Relaxed structures: Si0.5Ge0.5/Ge0.96875Sn0.03125 on Si0.5Ge0.5(001)

Each layer is strained to the substrate's lattice, and an alloy is one quasirandom cell.

A superlattice of the two layers (Ge69Si26Sn), relaxed in r2SCAN:
96
Lattice="7.8362 0 0 0 7.8362 0 0 0 33.9361" pbc="T T T"
Ge 3.92 0 0.694
Ge 7.834 0 0.711
Si 3.922 3.918 0.685
Si 7.832 3.918 0.701
Si 1.966 3.94 2.02
Si 5.87 3.896 2.027
Si 5.869 0.023 2.083
Si 1.967 7.814 2.08
Ge 1.984 1.975 3.414
Si 5.852 1.975 3.407
Si 1.984 5.861 3.404
Ge 5.852 5.862 3.417
Si 3.948 1.99 4.793
Ge 7.803 1.991 4.805
Ge 0.034 5.845 4.805
Si 3.887 5.846 4.793
Ge 3.918 0 6.148
Si 3.918 3.918 6.15
Ge 0 0 6.214
Si 0 3.918 6.21
Ge 1.978 0.032 7.623
Ge 1.975 3.887 7.562
Ge 5.861 3.949 7.562
Ge 5.858 7.804 7.623
Si 1.991 1.978 9.005
Ge 5.847 1.977 9.006
Ge 1.989 5.859 9.005
Si 5.846 5.858 9.006
Ge 0.033 1.992 10.389
Si 3.889 1.991 10.386
Si 3.945 5.845 10.386
Ge 7.805 5.844 10.389
Ge 3.917 0 11.742
Ge 0.001 0 11.805
Si 0.001 3.918 11.808
Si 3.917 3.918 11.751
Si 1.976 3.948 13.117
Si 5.861 3.888 13.11
Si 5.858 0.03 13.154
Si 1.978 7.806 13.157
Ge 1.993 1.967 14.492
Si 5.843 1.971 14.494
Si 1.993 5.868 14.501
Ge 5.844 5.866 14.484
Si 3.945 1.968 15.885
Ge 7.807 1.969 15.873
Ge 0.021 5.867 15.873
Si 3.9 5.868 15.885
Ge 3.93 0 17.253
Ge 7.825 0 17.295
Ge 3.919 3.918 17.283
Ge 7.835 3.918 17.326
Ge 1.969 0.006 18.688
Ge 1.969 3.912 18.747
Ge 5.868 7.83 18.737
Ge 5.867 3.924 18.75
Ge 1.965 5.907 20.144
Ge 1.966 1.929 20.156
Ge 5.871 1.955 20.182
Ge 5.871 5.881 20.193
Ge 0.016 1.936 21.603
Ge 3.902 1.935 21.615
Ge 0.021 5.901 21.602
Ge 3.897 5.901 21.615
Ge 0.085 3.918 22.994
Ge 3.833 3.918 23.002
Ge 0 0 23.089
Ge 3.918 0 23.096
Ge 1.958 0.001 24.535
Ge 5.879 0 24.549
Ge 1.957 3.918 24.522
Sn 5.878 3.919 24.536
Ge 1.958 1.958 25.98
Ge 1.958 5.878 25.98
Ge 5.878 1.873 26.072
Ge 5.878 5.964 26.072
Ge 0.022 1.938 27.462
Ge 3.895 1.938 27.463
Ge 0.021 5.898 27.462
Ge 3.896 5.898 27.463
Ge 0.028 0 28.926
Ge 3.89 0 28.928
Ge 0.002 3.918 28.877
Ge 3.916 3.918 28.88
Ge 5.879 0.003 30.338
Ge 1.957 3.921 30.324
Ge 5.879 3.916 30.318
Ge 1.957 7.834 30.388
Ge 1.956 1.978 31.784
Ge 5.88 1.968 31.776
Ge 1.956 5.859 31.795
Ge 5.88 5.869 31.765
Ge 0.001 1.989 33.226
Ge 3.917 1.989 33.214
Ge 3.928 5.848 33.214
Ge 7.825 5.848 33.226
